Relaxed structures: Fm-3m Al(110) on Fm-3m PtSn2(110)

8 cells of Al(110) on 3 of PtSn2(110), with [001] along [1-1-2]; the film is strained by −0.6% and −0.6% in the plane and +0.8% along its normal. The learned potential PET-MAD placed the film on the substrate, for up to three pairs of terminations. DFT then relaxed up to 6 Å on each side of the interface, with the rest of the substrate held and the rest of the film rigid, and the same atoms of each slab alone.

The strained slab of Fm-3m Al(110) alone (Al72), relaxed in r2SCAN+rVV10:
72
Lattice="4.5643 6.4549 0 -9.1287 6.4549 0 0 0 25.6" pbc="T T F"
Al 1.152 3.219 7.155
Al -1.13 4.832 7.155
Al -3.413 6.446 7.155
Al 3.434 6.446 7.155
Al -5.695 8.06 7.155
Al 1.152 8.06 7.155
Al -1.13 9.674 7.155
Al -3.413 11.287 7.156
Al -1.131 2.412 8.453
Al -3.413 4.026 8.453
Al -5.695 5.64 8.453
Al 1.151 5.64 8.453
Al -7.977 7.253 8.453
Al -1.131 7.253 8.453
Al -3.413 8.867 8.453
Al -5.695 10.481 8.453
Al 1.15 3.22 9.925
Al -1.132 4.833 9.925
Al -3.414 6.447 9.925
Al 3.433 6.447 9.925
Al -5.696 8.061 9.925
Al 1.15 8.061 9.925
Al -1.132 9.675 9.925
Al -3.414 11.288 9.925
Al -1.133 2.414 11.325
Al -3.415 4.027 11.325
Al -5.697 5.641 11.325
Al 1.149 5.641 11.325
Al -7.979 7.255 11.325
Al -1.133 7.255 11.325
Al -3.415 8.869 11.325
Al -5.697 10.482 11.325
Al 1.147 3.222 12.792
Al -1.135 4.835 12.792
Al -3.417 6.449 12.792
Al 3.43 6.449 12.792
Al -5.699 8.063 12.792
Al 1.147 8.063 12.792
Al -1.135 9.677 12.792
Al -3.417 11.29 12.792
Al -1.132 2.412 14.238
Al -3.415 4.026 14.238
Al -5.697 5.64 14.238
Al 1.15 5.64 14.238
Al -7.979 7.253 14.238
Al -1.133 7.253 14.238
Al -3.415 8.867 14.238
Al -5.697 10.481 14.238
Al 1.153 3.219 15.62
Al -1.13 4.832 15.62
Al -3.412 6.446 15.62
Al 3.435 6.446 15.62
Al -5.694 8.06 15.62
Al 1.153 8.06 15.62
Al -1.13 9.673 15.62
Al -3.412 11.287 15.62
Al -1.129 2.41 17.093
Al -3.411 4.024 17.093
Al -5.693 5.638 17.093
Al 1.153 5.638 17.093
Al -7.975 7.251 17.093
Al -1.129 7.251 17.093
Al -3.411 8.865 17.093
Al -5.693 10.479 17.093
Al 1.156 3.217 18.429
Al -1.126 4.831 18.429
Al -3.408 6.445 18.429
Al 3.439 6.445 18.429
Al -5.69 8.059 18.429
Al 1.156 8.059 18.429
Al -1.126 9.672 18.429
Al -3.408 11.286 18.429
